Relaxed structures from a DFT study of an N dangling bond (backed by three Ga) near the interface of Si3N4 on the polar faces of GaN

They can include metastable forms and reference structures, such as a clean host or a free molecule. Learned potentials proposed many of the starting structures, and made any amorphous part.

A periodic cell (Ga150H41N292Si100, charge -1), relaxed in HSE06:
583
Lattice="11.0371 11.4701 0 -11.9201 11.4701 0 -0.2932 -0.2245 23.9293" pbc="T T T"
H -4.232 10.296 0.027
H 7.296 10.252 0.01
N -1.756 12.698 0.444
N 9.72 12.699 0.437
N 0.032 6.629 0.539
N -0.403 18.093 0.535
N -2.293 4.405 0.684
N -2.735 15.861 0.693
N 0.764 3.564 0.835
N 2.168 8.857 0.841
N -0.938 9.634 0.794
N -7.173 11.084 0.778
N 4.304 11.087 0.771
N -4.925 13.429 0.824
N 6.553 13.43 0.819
N -8.081 14.178 0.841
N 3.399 14.184 0.837
N 0.323 15.036 0.836
N -5.792 16.437 0.775
N 5.692 16.448 0.764
N 1.728 20.323 0.84
N -1.381 21.094 0.785
N 3.058 5.772 0.892
N -3.171 7.355 0.932
N -6.211 8.076 0.905
N 5.26 8.071 0.896
N -10.235 11.893 0.863
N 1.246 11.902 0.864
N 2.616 17.247 0.891
N -3.615 18.779 0.937
N -4.059 10.398 1.014
N 7.424 10.385 1.001
Ga 8.3 13.96 1.249
Ga -2.245 10.973 1.32
Ga 9.232 10.95 1.313
Ga -3.181 13.98 1.255
Ga -1.871 19.284 1.297
Ga 0.402 1.673 1.356
Ga -0.524 4.872 1.415
Ga 4.764 6.258 1.419
Ga 1.787 7.029 1.369
Ga -1.341 7.838 1.353
Ga 0.845 10.181 1.397
Ga 6.103 11.718 1.433
Ga -0.037 13.154 1.36
Ga -6.224 14.644 1.416
Ga 5.251 14.636 1.41
Ga -0.976 16.352 1.413
Ga 4.311 17.729 1.422
Ga 1.328 18.497 1.369
Ga 0.386 21.638 1.39
Ga 2.586 4.079 1.47
Ga -3.631 5.558 1.459
Ga 7.058 8.544 1.497
Ga -7.564 9.334 1.496
Ga 3.933 9.33 1.489
Ga -5.389 11.738 1.454
Ga -8.547 12.367 1.455
Ga 2.939 12.368 1.452
Ga 2.139 15.553 1.467
Ga -4.061 17.072 1.457
Ga -4.477 8.612 1.566
N 0.354 1.74 3.337
N -0.511 4.83 3.337
N -1.372 7.842 3.316
N -2.258 10.933 3.302
N 9.222 10.936 3.298
N -0.086 13.209 3.341
N -3.12 13.964 3.277
N 8.358 13.973 3.269
N -0.951 16.298 3.34
N -1.798 19.318 3.318
N 2.568 3.995 3.414
N -3.602 5.546 3.381
N 4.815 6.309 3.393
N 1.69 7.087 3.357
N 6.993 8.614 3.45
N -7.567 9.36 3.417
N 3.907 9.361 3.411
N 0.814 10.12 3.37
N -5.387 11.658 3.408
N 6.094 11.662 3.393
N -8.445 12.412 3.408
N 3.037 12.415 3.405
N -6.271 14.72 3.378
N 5.213 14.729 3.371
N 2.13 15.466 3.411
N -4.052 16.984 3.408
N 4.378 17.783 3.392
N 1.254 18.555 3.358
N 0.375 21.591 3.367
N -4.474 8.608 3.47
Ga 6.573 13.457 3.948
Ga 0.802 3.504 3.997
Ga -2.266 4.262 3.98
Ga 3.028 5.803 3.978
Ga -0.05 6.597 4.018
Ga -3.126 7.33 4.019
Ga 5.242 8.082 4.045
Ga 2.127 8.859 4.021
Ga -0.947 9.643 3.978
Ga -4.021 10.424 4.011
Ga 7.454 10.408 3.988
Ga 4.35 11.151 4.049
Ga -10.24 11.915 3.981
Ga 1.243 11.92 3.982
Ga -1.827 12.704 3.993
Ga 9.649 12.698 3.988
Ga -4.906 13.463 3.957
Ga -8.019 14.198 4.03
Ga 3.461 14.2 4.027
Ga 0.359 14.981 3.996
Ga -2.71 15.732 3.985
Ga -5.815 16.491 4.025
Ga 5.663 16.495 4.022
Ga 2.582 17.273 3.979
Ga -0.5 18.075 4.011
Ga -3.57 18.797 3.961
Ga 1.677 20.327 4.021
Ga -1.391 21.102 3.969
Ga -6.249 8.08 4.061
Ga -7.135 11.153 4.059
N -2.263 4.271 5.934
N 3.02 5.8 5.949
N -0.95 9.642 5.94
N -4.912 13.451 5.935
N 6.567 13.453 5.927
N -2.7 15.735 5.943
N 2.583 17.271 5.949
N -3.577 18.809 5.94
N -1.391 21.115 5.939
N -1.386 1.22 5.956
N 0.808 3.507 5.955
N -0.067 6.578 5.966
N -3.135 7.34 5.962
N -6.251 8.091 5.996
N 5.225 8.09 5.989
N -9.347 8.871 5.973
N 2.131 8.871 5.972
N -4.023 10.409 5.964
N 7.455 10.41 5.953
N -7.135 11.154 6.004
N 4.345 11.155 5.997
N -10.232 11.924 5.96
N 1.248 11.924 5.96
N -1.826 12.687 5.96
N -8.019 14.207 5.983
N 3.462 14.209 5.979
N 0.37 14.976 5.956
N -5.81 16.495 5.972
N 5.676 16.499 5.965
N -0.505 18.046 5.966
Ga -4.034 17.024 6.55
Ga 0.379 1.726 6.619
Ga -2.716 2.487 6.581
Ga 2.577 4.02 6.597
Ga -0.499 4.784 6.591
Ga -3.593 5.548 6.565
Ga 4.784 6.297 6.595
Ga 1.714 7.081 6.592
Ga -1.375 7.873 6.602
Ga -4.474 8.621 6.579
Ga 7.009 8.616 6.559
Ga -7.585 9.366 6.613
Ga 3.899 9.365 6.606
Ga -10.673 10.146 6.615
Ga 0.811 10.147 6.617
Ga -2.262 10.907 6.612
Ga 9.214 10.905 6.602
Ga -5.36 11.675 6.599
Ga 6.122 11.672 6.59
Ga -8.476 12.43 6.621
Ga 3.007 12.43 6.617
Ga -0.06 13.198 6.62
Ga -3.156 13.959 6.586
Ga -6.247 14.709 6.593
Ga 5.234 14.707 6.589
Ga 2.136 15.49 6.597
Ga -0.939 16.255 6.59
Ga 4.342 17.765 6.599
Ga 1.269 18.55 6.591
Ga -1.824 19.341 6.585
N -2.72 2.494 8.537
N -0.487 4.788 8.545
N -3.598 5.562 8.504
N -6.69 6.285 8.549
N 4.787 6.285 8.547
N 1.716 7.085 8.537
N -4.482 8.623 8.525
N 6.997 8.624 8.514
N -3.162 13.963 8.542
N -6.254 14.702 8.547
N 5.226 14.704 8.543
N -0.927 16.257 8.547
N -4.04 17.032 8.497
N 1.276 18.555 8.537
N -1.812 19.37 8.546
N 0.388 1.725 8.596
N 2.577 4.016 8.559
N -1.37 7.9 8.554
N -7.586 9.353 8.555
N 3.892 9.354 8.55
N -10.662 10.144 8.591
N 0.816 10.145 8.591
N -2.264 10.905 8.575
N 9.214 10.906 8.57
N -5.372 11.66 8.564
N 6.107 11.662 8.558
N -8.474 12.432 8.579
N 3.005 12.433 8.575
N -0.052 13.195 8.597
N 2.137 15.486 8.558
Ga -2.274 4.296 9.128
Ga -0.053 6.597 9.139
Ga -3.144 7.351 9.122
Ga -6.245 8.078 9.141
Ga 5.237 8.079 9.134
Ga -2.716 15.769 9.124
Ga -0.497 18.069 9.135
Ga -3.586 18.821 9.114
Ga -1.393 1.223 9.19
Ga 0.834 3.511 9.238
Ga -5.351 5.013 9.156
Ga 3.014 5.797 9.198
Ga -9.346 8.855 9.22
Ga 2.135 8.856 9.218
Ga -4.036 10.394 9.19
Ga 7.443 10.391 9.181
Ga -7.159 11.137 9.177
Ga 4.321 11.137 9.172
Ga -1.833 12.696 9.194
Ga -4.927 13.446 9.188
Ga 6.552 13.445 9.185
Ga -8.023 14.217 9.214
Ga 3.456 14.217 9.212
Ga 0.392 14.982 9.238
Ga -5.791 16.485 9.151
Ga 2.571 17.267 9.198
Ga -0.932 9.675 9.283
Ga -10.215 11.908 9.278
Ga 1.266 11.909 9.277
Ga -1.376 21.143 9.275
N -3.135 7.373 11.038
N -3.576 18.843 11.033
N -1.415 1.24 11.133
N -2.279 4.337 11.053
N -5.336 4.98 11.109
N 3.006 5.8 11.146
N -0.06 6.631 11.06
N -6.232 8.041 11.079
N 5.247 8.042 11.075
N -7.198 11.087 11.115
N 4.281 11.087 11.111
N -1.856 12.71 11.135
N -2.721 15.807 11.052
N -5.778 16.45 11.107
N 2.564 17.271 11.146
N -0.502 18.102 11.059
N 0.83 3.526 11.236
N -9.334 8.829 11.18
N 2.146 8.83 11.178
N -4.049 10.39 11.162
N 7.429 10.39 11.157
N -4.927 13.428 11.158
N 6.552 13.429 11.155
N -8.024 14.224 11.171
N 3.455 14.224 11.169
N 0.388 14.997 11.237
N -0.925 9.738 11.318
N -10.203 11.893 11.26
N 1.276 11.893 11.258
N -1.367 21.208 11.316
Ga -2.704 2.56 11.697
Ga -0.517 4.864 11.652
Ga -3.606 5.618 11.716
Ga -6.681 6.246 11.707
Ga 4.8 6.247 11.705
Ga -1.388 7.892 11.733
Ga -4.48 8.581 11.706
Ga 6.999 8.581 11.703
Ga -7.548 9.276 11.747
Ga 3.932 9.275 11.744
Ga -5.444 11.625 11.718
Ga 6.036 11.623 11.715
Ga -3.146 14.033 11.697
Ga -0.96 16.335 11.651
Ga -4.048 17.09 11.713
Ga -1.831 19.362 11.732
Ga 0.354 1.709 11.844
Ga 1.675 7.049 11.816
Ga -0.087 13.18 11.844
Ga -6.254 14.685 11.771
Ga 5.225 14.683 11.772
Ga 1.231 18.519 11.818
Ga 2.606 4.05 11.921
Ga -2.35 10.998 11.862
Ga 9.128 10.996 11.856
Ga -8.431 12.428 11.859
Ga 3.049 12.428 11.856
Ga 2.163 15.52 11.921
Ga -10.552 10.101 12.006
Ga 0.93 10.102 12.005
H 0.214 1.519 13.389
H -8.178 12.579 13.442
H 3.299 12.579 13.44
H -0.226 12.988 13.389
N -2.531 2.947 13.55
N -2.974 14.419 13.549
N -0.681 5.194 13.587
N -3.393 5.767 13.632
N -6.463 6.089 13.603
N 5.016 6.09 13.603
N -1.487 7.809 13.63
N -4.498 8.268 13.595
N 6.981 8.27 13.594
N -5.812 11.481 13.554
N 5.668 11.48 13.551
N -1.124 16.666 13.587
N -3.836 17.24 13.631
N -1.929 19.281 13.63
N 1.396 7.13 13.739
N -7.424 8.67 13.743
N 4.056 8.67 13.741
N 0.952 18.599 13.742
N 2.948 4.274 13.8
N 2.505 15.746 13.8
N -2.894 11.469 13.94
N 8.585 11.467 13.939
N -6.345 14.595 13.873
N 5.133 14.595 13.873
H -0.015 4.53 14.009
N -9.916 9.811 13.964
N 1.565 9.812 13.96
H -0.459 16.003 14.009
Si -2.321 4.567 14.078
H -7.216 9.603 14.127
H 4.264 9.604 14.123
H -5.376 14.849 14.09
H 6.102 14.85 14.091
Si -2.765 16.04 14.078
Si -3.081 7.408 14.152
Si -5.986 7.599 14.194
Si 5.494 7.599 14.194
Si -3.523 18.88 14.153
Si -0.222 6.831 14.264
Si -0.666 18.303 14.269
Si -7.369 16.11 14.36
Si 4.107 16.11 14.36
H 0.459 2.65 14.468
Si 2.381 8.335 14.481
H -2.156 10.976 14.489
H 9.324 10.972 14.487
H 0.013 14.124 14.466
Si 1.937 19.805 14.483
Si -4.517 11.182 14.625
Si 6.962 11.178 14.623
Si -6.312 12.806 14.587
Si 5.17 12.804 14.585
Si -3.078 13.187 14.714
Si 8.402 13.183 14.713
N 0.558 3.396 15.159
N 0.113 14.868 15.159
Si 2.179 3.91 15.273
Si -10.583 10.591 15.261
Si 0.899 10.596 15.255
N -4.658 12.845 15.288
N 6.822 12.843 15.286
Si 1.733 15.383 15.273
N -10.395 12.268 15.513
N 1.084 12.272 15.509
N -2.269 4.321 15.744
N -0.802 10.648 15.678
N -2.715 15.791 15.744
N -1.246 22.114 15.685
N -8.552 14.209 15.847
N 2.924 14.213 15.846
N -1.371 1.834 15.908
N -5.786 7.646 15.905
N 5.692 7.645 15.905
N -3.013 7.852 15.858
N -4.889 10.174 15.928
N 6.589 10.17 15.926
N -7.259 11.936 15.904
N 4.219 11.938 15.901
N -1.814 13.307 15.907
N -3.455 19.32 15.861
N -0.393 6.782 16.013
N -0.838 18.254 16.018
N -7.221 16.299 16.09
N 4.256 16.302 16.089
Si -0.86 3.457 16.173
N -8.674 8.04 16.171
N 2.804 8.04 16.17
Si -1.305 14.931 16.174
Si -0.095 0.8 16.287
Si -0.536 12.275 16.283
Si -8.896 12.647 16.282
Si 2.583 12.65 16.279
H -2.429 5.107 16.357
N 1.949 5.253 16.404
Si -4.443 8.586 16.438
Si 7.036 8.583 16.443
H -2.883 16.574 16.361
N 1.503 16.725 16.404
Si -1.674 7.58 16.898
Si -7.102 7.928 16.9
Si 4.377 7.927 16.901
N -10.193 10.02 16.899
N 1.289 10.025 16.894
Si -6.205 10.866 16.92
Si 5.273 10.866 16.917
Si -2.12 19.049 16.909
Si -7.388 14.809 16.985
Si 4.087 14.812 16.983
H -5.508 13.518 17.068
H 5.969 13.523 17.063
Si 3.443 5.393 17.207
Si 0.492 5.75 17.155
Si 2.998 16.865 17.205
Si 0.046 17.221 17.16
Si -0.362 10.198 17.299
Si -0.807 21.664 17.309
N -7.234 9.577 17.521
N 4.244 9.578 17.517
N -0.409 4.214 17.613
Si -8.968 9.16 17.602
Si 2.512 9.162 17.597
N -0.854 15.684 17.614
N -6.235 13.822 17.718
N 5.243 13.827 17.715
H -4.664 6.051 17.845
N -1.176 8.914 17.934
N -9.328 12.825 17.927
N 2.151 12.827 17.923
H -5.112 17.543 17.893
N -1.623 20.383 17.946
N -0.138 0.316 18.006
N -0.584 11.785 18.002
N -2.076 6.431 18.092
N 4.061 6.699 18.102
N -2.521 17.901 18.104
N 3.622 18.169 18.1
N 3.498 4.001 18.203
N -4.395 8.77 18.152
N 7.086 8.768 18.155
N -5.078 11.591 18.175
N 6.4 11.595 18.166
N 3.055 15.474 18.202
H -9.878 12.087 18.337
H 1.612 12.084 18.339
N 0.605 6.749 18.584
N 0.162 18.218 18.589
H -3.19 13.618 18.699
H 8.292 13.619 18.704
Si -3.546 5.993 18.801
Si -3.985 17.479 18.84
Si -4.111 10.363 18.877
Si 7.366 10.366 18.87
Si -9.238 14.196 18.943
Si 2.235 14.198 18.94
N -1.821 2.212 19.117
Si -1.412 3.892 19.052
Si 5.455 12.75 19.148
N -2.267 13.682 19.117
Si -1.858 15.365 19.055
Si -6.023 12.751 19.157
N -3.118 4.429 19.343
N -9.365 8.845 19.334
N 2.11 8.847 19.329
Si -1.111 0.685 19.422
Si -0.906 6.514 19.377
Si -1.553 12.159 19.42
N -3.559 15.905 19.358
Si -1.349 17.985 19.39
N -2.5 10.675 19.493
N 8.975 10.68 19.487
Si -1.369 9.299 19.636
Si -4.974 8.126 19.718
Si 6.513 8.133 19.734
Si -1.823 20.764 19.654
Si 4.286 6.281 19.826
Si 3.836 17.748 19.822
Si 1.607 7.266 19.934
N 4.533 11.408 19.942
Si 1.163 18.734 19.94
N 1.314 3.032 19.971
N -6.938 11.399 19.955
N 0.866 14.498 19.967
N -0.54 4.979 20.075
N -8.085 13.755 20.113
N 3.382 13.762 20.115
N -0.977 16.445 20.073
N -3.977 6.862 20.249
N -6.49 16.374 20.176
N 4.988 16.375 20.176
N 2.568 5.863 20.268
N -1.581 7.776 20.316
N -6.58 7.925 20.267
N 4.899 7.93 20.266
N -4.835 9.754 20.316
N 6.631 9.772 20.307
N 2.128 17.33 20.266
N -4.412 18.35 20.289
N -2.018 19.239 20.333
Si -4.366 4.047 20.439
N -5.515 13.951 20.365
N 5.959 13.953 20.358
N -9.775 11.791 20.505
N 1.699 11.791 20.499
Si -4.802 15.517 20.454
Si 1.135 4.66 20.614
N -0.023 9.891 20.581
Si -9.76 10.063 20.575
Si 1.724 10.065 20.572
Si 0.689 16.125 20.614
N -0.466 21.365 20.582
Si -6.694 9.74 20.801
Si 4.791 9.751 20.796
Si -8.142 12.197 20.803
Si 3.333 12.201 20.799
Si -7.017 14.836 20.762
Si 4.457 14.835 20.757
N -0.484 0.941 21.137
Si 1.136 1.601 21.056
H -0.38 10.705 21.096
N -0.927 12.405 21.136
Si 0.692 13.071 21.053
H -0.824 22.17 21.109
Si -2.783 7.374 21.469
N 0.696 7.362 21.545
H 0.152 8.221 21.495
N 0.267 18.829 21.549
Si -3.215 18.875 21.527
H -0.287 19.683 21.5
N -8.335 9.888 21.666
N 3.145 9.893 21.66
Si -4.213 10.094 21.915
Si 7.28 10.142 21.896
N 7.916 11.808 22.12
N -4.112 4.301 22.175
N -3.547 11.75 22.152
N -4.555 15.771 22.185
N 0.779 4.831 22.322
N -3.276 8.743 22.32
N 8.286 8.858 22.267
N 0.345 16.294 22.32
N -1.931 6.028 22.359
N -5.945 10.146 22.399
N 5.539 10.169 22.386
H 7.111 12.36 22.428
N -7.398 15.098 22.417
N 4.078 15.101 22.414
N -2.353 17.492 22.352
Si -1.672 1.269 22.503
N 1.681 2.302 22.539
N -1.35 3.04 22.524
H -4.349 12.292 22.487
N -7.844 12.404 22.477
N 3.633 12.41 22.471
Si -2.11 12.732 22.51
N 1.235 13.768 22.538
N -1.794 14.504 22.524
H -5.985 6.113 22.567
H 5.474 6.107 22.569
Si -0.164 6.234 22.644
Si -0.601 17.697 22.65
Si -2.505 4.397 22.84
Si -2.95 15.883 22.855
Si 5.347 16.186 22.944
Si 0.385 3.353 23.044
Si -7.423 10.825 22.958
Si 4.061 10.83 22.952
Si 2.985 13.873 23.046
Si -0.063 14.821 23.043
Si -6.128 16.191 22.96
Si -8.486 13.873 23.05
H -1.299 9.395 23.705
H 1.487 20.097 23.75
H -1.762 20.864 23.696
H -6.465 7.904 23.817
H 5.005 7.879 23.807
H 1.929 8.634 23.751
H -3.515 7.288 23.853
